Relaxed surfaces of Se6AlIn2Cs2Rb (C2)

Miller indices refer to the conventional cell with roughly a = 11.4 Å, b = 11.3 Å, c = 24.5 Å, beta = 90.2°. A slab's termination, or an adsorbate's site, needn't be the most stable one. Unless it was free, the lattice is the bulk crystal's, which may come from another functional.

A (134) slab (16 Al, 32 Cs, 32 In, 16 Rb and 96 Se atoms), relaxed in r2SCAN+rVV10 with the first 116 atoms held:
192
Lattice="17.9828 0 0 7.2319 28.5312 0 0 0 32.1249" pbc="T T F"
Se 12.57 15.65 12.393
Se 21.56 15.659 12.432
Cs 16.999 24.421 12.444
Se 8.858 27.861 12.389
Cs 8.059 24.282 12.485
Se 18.038 27.891 12.544
In 5.403 4.37 12.682
Se 3.521 6.174 12.691
Se 18.873 12.755 12.843
Cs 12.589 5.689 12.935
Se 14.475 21.613 12.909
In 12.631 23.424 12.95
Se 5.493 21.591 12.986
In 21.626 23.402 12.975
Rb 20.727 19.405 13.124
Al 11.631 1.516 13.234
In 2.658 1.576 13.255
Se 9.897 3.167 13.301
Se 18.765 3.342 13.339
Se 9.785 12.715 13.255
Se 7.093 9.534 13.579
Cs 16.245 10.105 13.578
In 9.844 20.726 13.559
Se 13.703 25.686 13.632
Cs 16.259 0.647 13.714
In 5.384 11.487 13.668
Se 11.659 18.904 13.655
Se 22.506 25.724 13.69
Cs 7.169 0.698 13.76
Al 1.852 5.298 14.19
Rb 18.026 15.856 14.156
Se 18.148 7.033 14.264
Rb 9.131 16.118 14.301
Se 19.563 22.658 14.32
Cs 8.953 6.558 14.381
Se 15.237 13.731 14.399
Se 6.563 13.569 14.614
Al 13.513 15.402 14.619
Se 10.754 22.894 14.622
Se 15.341 4 14.727
In 4.528 15.146 14.768
Rb 16.899 20.255 14.882
Cs 12.628 11.104 15.009
Se 6.327 4.046 15.067
In 19.78 12.363 15.232
Se 8.085 19.785 15.185
Se 3.606 10.523 15.278
Al 6.252 21.38 15.264
Se 12.417 1.144 15.493
Se 5.378 17.464 15.497
Se 14.367 17.473 15.536
Cs 9.807 26.235 15.548
Se 3.614 1.174 15.648
Cs 18.85 26.096 15.59
In 16.194 6.184 15.787
Se 14.312 7.988 15.795
Se 11.681 14.569 15.947
Cs 5.397 7.503 16.039
Se 7.282 23.427 16.014
Se 16.283 23.405 16.09
In 14.434 25.216 16.079
In 23.421 25.238 16.054
Rb 13.534 21.219 16.229
Al 4.439 3.33 16.338
In 13.449 3.389 16.36
Se 2.705 4.981 16.406
Se 11.572 5.156 16.443
Se 20.576 14.529 16.36
Se 17.884 11.348 16.683
Cs 9.053 11.919 16.682
In 20.634 22.54 16.663
Se 24.494 27.5 16.736
Cs 9.067 2.461 16.818
In 16.174 13.301 16.773
Se 22.45 20.718 16.759
Se 15.314 27.538 16.794
Cs 17.96 2.512 16.864
Al 12.642 7.112 17.294
Rb 10.834 17.67 17.26
Se 10.956 8.847 17.368
Rb 19.922 17.932 17.406
Se 12.371 24.472 17.424
Cs 19.744 8.372 17.485
Se 8.044 15.545 17.503
Se 17.353 15.383 17.718
Al 6.321 17.215 17.723
Se 21.545 24.708 17.726
Se 8.148 5.814 17.832
In 15.318 16.96 17.872
Rb 9.706 22.069 17.986
Cs 5.436 12.918 18.113
Se 17.118 5.86 18.172
In 12.587 14.177 18.336
Se 18.875 21.599 18.289
Se 14.397 12.337 18.383
Al 17.043 23.194 18.368
Se 5.224 2.958 18.598
Se 7.175 19.287 18.641
Se 16.168 19.277 18.601
Cs 11.657 27.91 18.694
Cs 20.597 28.049 18.653
Se 14.405 2.988 18.753
In 9.002 7.998 18.891
Se 7.119 9.802 18.899
Cs 16.187 9.317 19.144
Se 4.489 16.383 19.052
Se 18.073 25.241 19.118
Se 9.091 25.219 19.195
In 7.242 27.029 19.183
In 16.229 27.052 19.159
Rb 6.342 23.033 19.333
Al 15.229 5.143 19.443
In 6.257 5.203 19.464
Se 13.495 6.795 19.51
Se 4.38 6.97 19.547
Se 13.383 16.343 19.464
Se 11.88 10.234 8.249
Se 11.654 0.234 8.468
Cs 9.709 7.543 8.987
Al 10.26 11.625 9.07
Se 10.494 13.903 9.411
Se 19.508 14.202 9.54
Se 10.601 4.307 9.569
In 12.188 2.398 9.729
Se 8.179 10.759 9.709
Se 13.104 19.645 9.902
In 9.844 0.142 10.287
Se 7.776 1.527 10.251
Rb 10.776 17.382 10.305
In 11.312 21.302 10.406
Cs 5.549 8.344 10.601
In 12.934 9.605 10.626
Se 11.543 23.804 10.588
Cs 21.197 27.157 10.736
Se 14.684 7.856 10.815
Cs 11.884 27.394 10.754
Rb 16.095 14.639 10.917
Rb 7.112 13.749 10.972
Al 8.924 3.495 11.122
Se 8.916 20.633 11.061
Se 7.411 5.32 11.219
Se 4.38 11.875 11.291
Cs 16.605 5.184 11.408
Al 20.621 13.619 11.434
Se 13.813 11.855 11.533
Se 4.529 2.249 11.568
In 11.765 13.348 11.692
Se 13.556 2.147 11.846
Se 10.951 8.758 12.221
Cs 19.898 9.393 12.184
In 9.07 10.475 12.21
Se 15.708 18.147 12.266
Al 13.738 19.414 12.273
Rb 6.514 18.488 12.411
Cs 19.37 13.157 19.606
Se 10.622 13.151 19.77
Se 15.337 22.423 19.801
In 13.453 24.201 19.807
Se 10.092 0.72 19.857
In 9.094 15.191 19.88
Se 1.031 0.682 20.006
Rb 21.997 19.752 20.028
Se 3.569 10.635 20.111
Cs 10.91 4.257 20.194
Al 5.233 9.05 20.304
Cs 12.372 10.058 20.414
Cs 1.929 4.352 20.512
Se 23.218 26.175 20.732
Se 10.29 17.362 20.819
Se 14.3 26.415 20.763
In 8.084 18.518 20.899
Rb 13.737 19.664 20.853
Se 11.513 22.822 20.946
Rb 20.348 24.096 20.959
In 5.739 16.257 21.254
Se 9.81 7.765 21.399
Al 9.947 24.591 21.359
Se 16.192 4.989 21.54
Se 7.228 14.301 21.519
Cs 6.702 1.234 21.821
Se 7.33 4.805 21.821
Cs 16.05 1.523 21.927
Al 7.632 7.085 21.975
Cs 8.407 11.098 22.065
Se 10.955 26.463 22.342
In 2.167 0.002 22.361
Se 8.046 23.555 22.504
Se 6.044 8.625 22.588
Se 6.116 18.405 22.566
In 7.035 25.863 22.598
Se 3.377 2.11 22.9
Se 7.387 27.877 23.995

A (110) slab (8 Al, 16 Cs, 16 In, 8 Rb and 48 Se atoms), relaxed in r2SCAN+rVV10 with the first 46 atoms held:
96
Lattice="8.0409 0 0 0.0264 24.6344 0 0 0 30.8304" pbc="T T F"
Se 0.132 2.84 12.295
Cs 4.048 22.238 12.324
Cs 3.937 2.371 12.414
In 4.014 6.954 12.417
Se 1.94 8.497 12.395
Rb 5.987 14.097 12.353
In 0.036 17.623 12.397
In 4.046 17.655 12.396
Se 2.03 19.267 12.413
Cs 0.042 22.259 12.442
Se 2.116 13.397 12.512
Se 6.218 8.254 12.631
Se 5.932 24.619 14.297
In 0.049 1.336 14.437
Se 3.828 5.342 14.442
Cs 0.136 5.836 14.428
Rb 3.974 10.509 14.362
Rb 0.227 10.663 14.391
In 2.052 15.016 14.512
Se 2.185 24.487 14.458
Se 7.857 16.3 14.593
Se 4.258 16.352 14.599
Se 6.21 8.302 16.231
Cs 4.052 2.345 16.449
In 4.013 6.981 16.448
Se 0.028 2.887 16.533
Se 1.955 8.55 16.469
Se 2.096 13.381 16.499
Cs 2.028 18.625 16.5
Se 0.124 21.712 16.457
Al 1.998 23.225 16.475
In 6.07 23.266 16.48
Rb 6.014 13.939 16.647
Cs 6.057 18.766 16.561
Se 3.926 21.764 16.56
Al 0.043 1.372 18.406
Se 4.026 5.335 18.441
Cs 0.073 5.972 18.441
Se 0.053 16.047 18.378
Se 4.02 16.105 18.362
Se 2.019 24.615 18.426
In 6.13 9.584 18.468
Al 2.107 9.88 18.473
Se 0.078 11.217 18.514
Se 4.132 11.205 18.533
Al 2.056 14.716 18.53
Se 4.059 23.529 7.093
Rb 4.235 11.517 7.48
Se 0.211 22.509 7.507
Cs 2.028 17.005 7.58
Cs 3.74 2.542 8.102
Se 6.203 8.423 8.147
Se 7.55 2.096 8.197
In 6.414 24.273 8.191
Se 2.036 13.757 8.33
Al 2.074 23.631 8.324
Se 1.861 8.873 8.416
In 3.955 7.587 8.857
Cs 6.203 18.828 9.032
Cs 8.045 5.959 10.148
Se 3.932 5.436 10.232
Se 0.037 16.089 10.341
Se 4.07 16.157 10.311
Se 2.01 0.097 10.372
Al 2.078 14.705 10.443
Al 7.914 1.328 10.453
In 6.206 9.698 10.48
Al 2.053 10.032 10.556
Se 0.071 11.354 10.723
Se 6.043 24.542 10.723
Se 4.134 11.226 10.765
Se 6.072 19.32 12.431
Se 6.054 0.124 18.571
Se 6.057 19.32 20.106
Se 2.032 19.313 20.193
Se 0.093 2.859 20.271
Se 1.947 8.473 20.403
In 8.054 17.73 20.398
In 4.056 17.752 20.408
Rb 5.967 14.273 20.508
Cs 0.037 22.251 20.539
In 3.977 6.763 20.626
Se 2.147 13.427 20.635
Cs 4.061 22.499 20.596
Se 6.199 8.225 20.691
Cs 3.976 2.457 20.939
Rb 4.033 10.488 21.85
Rb 0.104 10.769 21.767
In 0.013 0.903 22.095
In 2.046 15.511 22.124
Se 7.813 16.381 22.637
Se 5.86 0.022 22.694
Cs 7.982 5.433 22.716
Se 4.278 16.467 22.676
Se 2.204 24.574 22.678
Se 3.762 5.649 22.816

A (135) slab (16 Al, 32 Cs, 32 In, 16 Rb and 96 Se atoms), relaxed in r2SCAN+rVV10 with the first 101 atoms held:
192
Lattice="17.9828 0 0 0.0396 30.5035 0 0 0 30.9829" pbc="T T F"
Se 4.55 2.556 12.411
Se 0.891 13.194 12.549
In 9.844 21.196 12.45
Se 13.52 2.636 12.744
Se 11.659 19.394 12.731
Se 9.785 13.196 12.963
Se 1.58 23.196 13.01
Se 3.521 6.632 13.067
In 5.403 4.836 13.242
Se 10.754 23.462 13.287
Cs 12.589 6.174 13.36
Cs 16.245 10.632 13.55
In 5.384 12.016 13.499
Rb 0.043 16.412 13.54
Se 1.666 30.296 13.464
Se 7.093 10.064 13.609
Se 10.846 30.341 13.615
Rb 9.131 16.688 13.657
Rb 16.899 20.862 13.814
Cs 0.867 26.745 13.924
Cs 9.807 26.879 13.868
Se 9.897 3.702 13.981
Se 0.782 3.88 14
Se 15.237 14.323 13.997
Al 13.513 16.007 14.046
In 2.658 2.114 14.097
Al 11.631 2.053 14.082
Al 6.252 22.02 14.079
Se 6.563 14.184 14.228
In 4.528 15.769 14.22
Se 8.085 20.426 14.163
Se 0.165 7.646 14.545
In 5.438 25.939 14.473
In 14.434 25.919 14.5
Cs 16.259 1.237 14.648
Al 1.852 5.913 14.648
Se 7.282 24.133 14.617
Cs 7.169 1.293 14.688
Cs 8.953 7.186 14.709
Se 5.378 18.148 14.71
Se 14.367 18.162 14.748
Se 16.283 24.119 14.696
Cs 12.628 11.772 14.871
Se 6.511 28.259 14.921
In 1.797 13.047 14.965
Se 15.314 28.302 14.975
Rb 13.534 21.959 15.056
Se 3.606 11.221 15.199
Se 15.341 4.676 15.315
In 2.651 23.317 15.354
Se 11.681 15.314 15.452
Se 6.327 4.756 15.648
Se 4.467 21.514 15.635
Se 2.593 15.317 15.867
Se 12.371 25.316 15.914
Se 14.312 8.752 15.971
In 16.194 6.956 16.146
Se 3.562 25.582 16.19
Cs 5.397 8.295 16.263
Se 12.417 1.913 16.367
In 16.174 14.137 16.403
Rb 10.834 18.532 16.443
Se 3.614 1.958 16.518
Se 17.884 12.185 16.512
Cs 9.053 12.752 16.453
Rb 1.939 18.808 16.561
Rb 9.706 22.982 16.717
Cs 11.657 28.865 16.828
Cs 2.615 28.999 16.772
Se 2.705 5.823 16.884
Se 11.572 6 16.904
Se 8.044 16.444 16.901
Al 6.321 18.128 16.95
Al 4.439 4.173 16.986
In 13.449 4.235 17.001
Al 17.043 24.141 16.983
Se 17.353 16.304 17.131
In 15.318 17.889 17.124
Se 0.893 22.546 17.067
Se 10.956 9.767 17.449
In 7.242 28.039 17.404
In 16.229 28.059 17.377
Se 0.09 26.253 17.521
Cs 9.067 3.358 17.551
Cs 17.96 3.413 17.592
Al 12.642 8.033 17.551
Cs 1.761 9.306 17.613
Se 16.168 20.268 17.614
Se 9.091 26.239 17.599
Se 7.175 20.282 17.652
Cs 5.436 13.892 17.775
Se 17.302 30.379 17.825
In 12.587 15.168 17.869
Se 8.122 30.423 17.879
Rb 6.342 24.079 17.959
Se 14.397 13.342 18.103
Se 8.148 6.797 18.218
In 13.442 25.437 18.257
Se 4.489 17.435 18.356
Se 15.258 23.635 18.538
Se 17.118 6.876 18.552
Se 11.919 10.172 8.299
Al 10.308 11.662 8.947
Se 10.535 13.97 9.03
Se 13.132 19.738 8.951
Se 1.524 14.434 9.16
Se 11.627 23.939 9.164
Cs 9.677 7.551 9.259
In 11.341 21.454 9.262
Se 11.595 0.27 9.485
Rb 10.807 17.528 9.538
Se 8.21 10.878 9.643
Se 8.937 20.809 9.975
Se 10.75 4.563 10.314
Rb 16.103 14.906 10.426
Rb 7.149 13.976 10.569
In 11.948 2.4 10.698
In 12.971 9.836 10.726
Cs 8.214 24.687 10.662
Cs 5.569 8.537 10.762
Cs 16.674 24.42 10.908
Se 8.413 28.168 10.895
Se 7.926 1.817 11.066
Se 4.367 12.238 11.109
Al 2.645 14.025 11.09
Se 14.782 8.197 11.192
In 9.622 30.328 11.213
Al 13.739 19.75 11.326
Se 13.822 12.192 11.369
In 11.787 13.71 11.37
Se 15.708 18.491 11.476
Rb 6.542 18.736 11.492
In 12.643 23.818 11.561
Cs 5.209 29.757 11.567
Se 7.413 5.678 11.749
Se 5.532 21.919 11.741
Al 8.949 3.814 11.765
Cs 16.494 5.342 11.813
Se 12.625 16.075 11.828
Se 3.641 16.191 11.833
Se 14.468 22 11.794
Cs 13.912 29.538 11.91
Se 4.529 26.148 11.985
Se 13.762 26.085 11.97
In 3.859 23.771 12.074
Cs 1.927 9.791 12.189
In 9.084 10.852 12.157
Se 10.979 9.17 12.396
Rb 3.037 19.772 12.746
Cs 16.03 10.346 18.778
Se 7.07 10.822 18.807
Se 13.363 17.404 18.803
In 8.969 9.076 18.993
Rb 4.047 20.78 19.049
Se 14.31 27.692 19.046
Se 5.263 27.358 19.075
Cs 1.516 14.432 19.226
Se 5.219 3.98 19.261
Al 15.008 6.301 19.319
In 9.019 16.338 19.332
Se 10.592 14.283 19.364
Se 14.392 4.105 19.477
Rb 2.376 25.3 19.467
Se 11.535 24.269 19.649
Cs 5.018 0.548 19.652
Se 4.293 8.037 19.708
Cs 13.669 0.51 19.79
In 6.165 6.268 19.772
Se 13.473 7.966 19.848
Rb 13.73 20.909 19.777
Al 9.974 26.06 19.834
Se 3.497 11.73 20.019
Se 10.195 18.589 20.018
In 7.919 19.628 20.024
Al 5.18 10.195 20.241
Cs 12.325 11.448 20.323
In 9.304 30.211 20.287
Se 10.886 28.146 20.48
Se 10.446 1.892 20.574
Cs 10.725 5.358 20.728
In 5.301 17.421 20.869
Se 7.172 15.671 21.015
In 7.082 27.441 20.967
Se 8.14 25.182 21.183
Se 9.801 9.088 21.525
Se 6.04 19.824 21.685
Cs 8.306 12.558 21.788
Se 7.34 29.67 22.034
Al 7.646 8.428 22.124
Se 7.195 6.171 22.237
Se 6.018 10.003 22.588
Cs 3.838 7.187 23.027

A (135) slab (16 Al, 32 Cs, 32 In, 16 Rb and 96 Se atoms), relaxed in r2SCAN+rVV10 with the first 101 atoms held:
192
Lattice="17.9828 0 0 0.0396 30.5035 0 0 0 30.9829" pbc="T T F"
Se 4.55 2.556 12.411
Se 0.891 13.194 12.549
In 9.844 21.196 12.45
Se 13.52 2.636 12.744
Se 11.659 19.394 12.731
Se 9.785 13.196 12.963
Se 1.58 23.196 13.01
Se 3.521 6.632 13.067
In 5.403 4.836 13.242
Se 10.754 23.462 13.287
Cs 12.589 6.174 13.36
Cs 16.245 10.632 13.55
In 5.384 12.016 13.499
Rb 0.043 16.412 13.54
Se 1.666 30.296 13.464
Se 7.093 10.064 13.609
Se 10.846 30.341 13.615
Rb 9.131 16.688 13.657
Rb 16.899 20.862 13.814
Cs 0.867 26.745 13.924
Cs 9.807 26.879 13.868
Se 9.897 3.702 13.981
Se 0.782 3.88 14
Se 15.237 14.323 13.997
Al 13.513 16.007 14.046
In 2.658 2.114 14.097
Al 11.631 2.053 14.082
Al 6.252 22.02 14.079
Se 6.563 14.184 14.228
In 4.528 15.769 14.22
Se 8.085 20.426 14.163
Se 0.165 7.646 14.545
In 5.438 25.939 14.473
In 14.434 25.919 14.5
Cs 16.259 1.237 14.648
Al 1.852 5.913 14.648
Se 7.282 24.133 14.617
Cs 7.169 1.293 14.688
Cs 8.953 7.186 14.709
Se 5.378 18.148 14.71
Se 14.367 18.162 14.748
Se 16.283 24.119 14.696
Cs 12.628 11.772 14.871
Se 6.511 28.259 14.921
In 1.797 13.047 14.965
Se 15.314 28.302 14.975
Rb 13.534 21.959 15.056
Se 3.606 11.221 15.199
Se 15.341 4.676 15.315
In 2.651 23.317 15.354
Se 11.681 15.314 15.452
Se 6.327 4.756 15.648
Se 4.467 21.514 15.635
Se 2.593 15.317 15.867
Se 12.371 25.316 15.914
Se 14.312 8.752 15.971
In 16.194 6.956 16.146
Se 3.562 25.582 16.19
Cs 5.397 8.295 16.263
Se 12.417 1.913 16.367
In 16.174 14.137 16.403
Rb 10.834 18.532 16.443
Se 3.614 1.958 16.518
Se 17.884 12.185 16.512
Cs 9.053 12.752 16.453
Rb 1.939 18.808 16.561
Rb 9.706 22.982 16.717
Cs 11.657 28.865 16.828
Cs 2.615 28.999 16.772
Se 2.705 5.823 16.884
Se 11.572 6 16.904
Se 8.044 16.444 16.901
Al 6.321 18.128 16.95
Al 4.439 4.173 16.986
In 13.449 4.235 17.001
Al 17.043 24.141 16.983
Se 17.353 16.304 17.131
In 15.318 17.889 17.124
Se 0.893 22.546 17.067
Se 10.956 9.767 17.449
In 7.242 28.039 17.404
In 16.229 28.059 17.377
Se 0.09 26.253 17.521
Cs 9.067 3.358 17.551
Cs 17.96 3.413 17.592
Al 12.642 8.033 17.551
Cs 1.761 9.306 17.613
Se 16.168 20.268 17.614
Se 9.091 26.239 17.599
Se 7.175 20.282 17.652
Cs 5.436 13.892 17.775
Se 17.302 30.379 17.825
In 12.587 15.168 17.869
Se 8.122 30.423 17.879
Rb 6.342 24.079 17.959
Se 14.397 13.342 18.103
Se 8.148 6.797 18.218
In 13.442 25.437 18.257
Se 4.489 17.435 18.356
Se 15.258 23.635 18.538
Se 17.118 6.876 18.552
Se 11.916 10.173 8.296
Al 10.306 11.664 8.944
Se 10.535 13.972 9.029
Se 13.131 19.739 8.951
Se 1.518 14.4 9.16
Se 11.628 23.941 9.164
Cs 9.676 7.554 9.259
In 11.34 21.456 9.262
Se 11.596 0.272 9.485
Rb 10.806 17.526 9.54
Se 8.208 10.881 9.642
Se 8.938 20.81 9.974
Se 10.747 4.562 10.312
Rb 16.086 14.887 10.44
Rb 7.149 13.978 10.577
In 11.95 2.403 10.697
In 12.968 9.834 10.723
Cs 8.211 24.681 10.668
Cs 5.569 8.538 10.763
Cs 16.677 24.419 10.911
Se 8.417 28.172 10.893
Se 7.923 1.816 11.067
Se 4.369 12.231 11.105
Al 2.651 14.016 11.095
Se 14.779 8.195 11.187
In 9.626 30.334 11.214
Al 13.73 19.754 11.329
Se 13.82 12.189 11.368
In 11.785 13.71 11.371
Se 15.694 18.486 11.486
Rb 6.542 18.731 11.502
In 12.642 23.819 11.561
Cs 5.209 29.755 11.57
Se 7.412 5.676 11.747
Se 5.535 21.92 11.739
Al 8.948 3.813 11.765
Cs 16.497 5.349 11.816
Se 12.632 16.074 11.824
Se 3.644 16.18 11.827
Se 14.469 22.001 11.795
Cs 13.913 29.539 11.909
Se 4.526 26.148 11.986
Se 13.763 26.085 11.97
In 3.86 23.769 12.075
Cs 1.928 9.791 12.194
In 9.083 10.853 12.156
Se 10.976 9.168 12.392
Rb 3.048 19.771 12.761
Cs 16.036 10.355 18.787
Se 7.063 10.82 18.799
Se 13.364 17.41 18.795
In 8.965 9.08 18.991
Se 14.314 27.69 19.048
Rb 4.06 20.747 19.07
Se 5.26 27.36 19.074
Se 5.226 3.978 19.258
Al 15.008 6.301 19.319
Cs 1.594 14.519 19.259
In 9.002 16.334 19.341
Se 10.596 14.285 19.357
Se 14.391 4.105 19.476
Rb 2.375 25.261 19.457
Cs 5.014 0.55 19.654
Se 4.29 8.034 19.707
Se 11.538 24.279 19.653
Cs 13.676 0.511 19.79
In 6.165 6.271 19.773
Se 13.473 7.966 19.848
Rb 13.714 20.895 19.785
Al 9.976 26.069 19.836
Se 3.481 11.72 20.006
Se 10.174 18.595 20.005
In 7.876 19.587 20.035
Al 5.173 10.196 20.234
Cs 12.32 11.457 20.327
In 9.304 30.207 20.284
Se 10.9 28.155 20.471
Se 10.448 1.89 20.571
Cs 10.721 5.375 20.727
In 5.189 17.391 20.947
Se 7.151 15.686 21.005
In 7.076 27.446 20.965
Se 8.147 25.197 21.19
Se 9.797 9.092 21.522
Se 6.026 19.832 21.696
Cs 8.296 12.588 21.78
Se 7.342 29.675 22.031
Al 7.641 8.439 22.121
Se 7.19 6.181 22.24
Se 6.014 10.015 22.581
Cs 3.831 7.217 23.033

A (13-1) slab (12 Al, 24 Cs, 24 In, 12 Rb and 72 Se atoms), relaxed in r2SCAN+rVV10 with the first 57 atoms held:
144
Lattice="17.9828 0 0 7.2278 24.8937 0 0 0 26.9263" pbc="T T F"
Se 10.769 9.923 11.476
Se 17.297 18.049 11.55
Se 9.932 23.472 11.482
In 8.989 5.6 11.61
Se 8.118 18.042 11.619
Se 18.8 23.586 11.62
In 23.422 24.799 11.748
Se 4.446 7.189 11.811
Se 13.755 6.928 11.878
Se 12.452 20.524 11.934
In 6.246 13.699 11.958
Se 19.877 14.732 12.049
Se 10.876 14.797 12.003
Se 7.093 3.901 12.111
Se 21.632 20.451 12.074
Cs 16.245 4.348 12.466
Se 4.487 11.949 12.643
Rb 13.3 12.505 12.698
Cs 5.397 0.779 12.769
Se 14.312 1.311 12.88
Rb 7.235 9.001 12.946
In 11.72 8.065 12.982
Al 2.723 8.357 13.025
Se 15.376 23.235 13.117
Rb 16.324 9.116 13.223
In 9.033 16.188 13.164
In 18.028 16.155 13.17
Cs 22.444 17.148 13.336
In 5.384 5.372 13.399
Cs 13.401 17.282 13.39
Se 24.346 23.058 13.411
Se 18.873 6.878 13.544
Al 19.87 24.584 13.506
Al 20.637 13.147 13.698
Se 9.785 6.59 13.842
Se 15.965 14.735 13.758
Cs 9.102 20.728 13.792
Cs 17.995 20.739 13.859
In 13.484 21.739 14.012
Al 22.457 21.706 13.958
Se 3.606 3.615 14.056
Se 7.156 14.731 14.141
Cs 12.628 4.237 14.208
Cs 1.761 0.557 14.44
Rb 9.936 12.42 14.353
Se 18.852 11.697 14.455
Se 10.956 1.001 14.646
Se 3.577 9.405 15.034
Se 12.57 9.422 14.997
Se 20.723 22.955 15.04
Se 10.105 17.531 15.108
In 1.797 5.082 15.168
Se 18.908 17.525 15.177
Se 11.608 23.068 15.178
In 16.229 24.281 15.306
Se 6.563 6.41 15.436
Se 15.237 6.671 15.369
In 12.843 14.547 7.929
Se 2.993 7.605 8.039
Se 2.49 0.93 8.101
Se 11.564 7.449 8.23
In 11.335 23.901 8.214
Se 9.302 15.181 8.408
Se 19.555 21.082 8.433
Se 10.816 21.421 8.39
Se 18.016 14.846 8.574
Cs 5.574 5.338 8.861
Se 14.788 4.419 9.004
Rb 13.923 9.554 9.155
Se 11.754 12.39 9.213
Cs 13.032 1.446 9.267
Rb 20.816 13.072 9.396
In 19.137 8.426 9.459
Cs 20.267 17.791 9.5
Se 22.669 23.784 9.53
Cs 11.376 17.881 9.649
Se 13.426 23.843 9.683
In 12.79 5.666 9.798
Al 10.213 8.361 9.835
Rb 5.126 9.782 9.772
Se 16.784 7.868 9.909
In 7.578 16.219 9.891
Se 8.048 7.509 10.003
In 16.453 16.139 9.952
Cs 16.397 21.288 9.969
Al 9.938 13.57 10.145
Al 1.735 0.256 10.207
Se 5.213 15.426 10.174
Cs 6.808 21.102 10.236
Se 14.054 15.53 10.323
In 20.674 22.2 10.347
Cs 1.68 4.944 10.525
Al 11.796 22.198 10.467
Se 10.829 4.107 10.6
Se 8.045 12.217 10.821
Se 18.185 1.624 11.199
Cs 9.167 1.16 11.256
Rb 17.42 12.564 11.34
Se 19.891 9.983 11.402
Se 23.367 20.055 15.454
In 17.118 13.242 15.567
Se 21.649 14.251 15.556
Se 17.876 3.379 15.678
Se 14.446 19.952 15.681
Se 12.715 13.683 15.795
Cs 8.98 3.846 15.895
Se 15.646 11.126 15.882
Rb 6.08 11.94 15.972
Se 7.087 0.846 16.253
Cs 16.13 0.392 16.403
Al 13.279 7.668 16.496
Rb 18.225 8.647 16.51
Al 13.446 11.585 16.517
In 15.817 4.54 16.599
In 4.633 7.713 16.673
In 19.896 15.746 16.848
In 10.697 15.403 16.916
Se 8.375 22.647 16.851
Se 17.16 22.473 16.963
Al 12.574 24.22 17.046
Se 11.5 6.254 17.055
Se 8.826 13.744 17.248
Cs 15.135 16.338 17.237
Al 14.983 21.689 17.163
Cs 6.571 16.613 17.251
In 24.071 21.791 17.306
Se 2.585 6.168 17.385
Cs 4.897 3.516 17.618
Cs 20.289 20.01 17.567
Rb 20.594 11.771 17.666
Cs 10.958 20.194 17.74
Se 3.455 0.391 17.83
Se 17.98 14.206 17.767
Se 14.169 3.247 17.868
Rb 9.322 8.932 17.856
Cs 19.707 24.822 18.059
Se 5.78 9.336 18.218
Se 14.225 8.71 18.432
Se 12.716 10.56 18.545
Se 11.896 16.831 18.554
Se 21.258 16.818 18.644
Se 13.525 22.637 18.633
Se 22.361 22.628 18.843
In 12.935 5.589 19.368
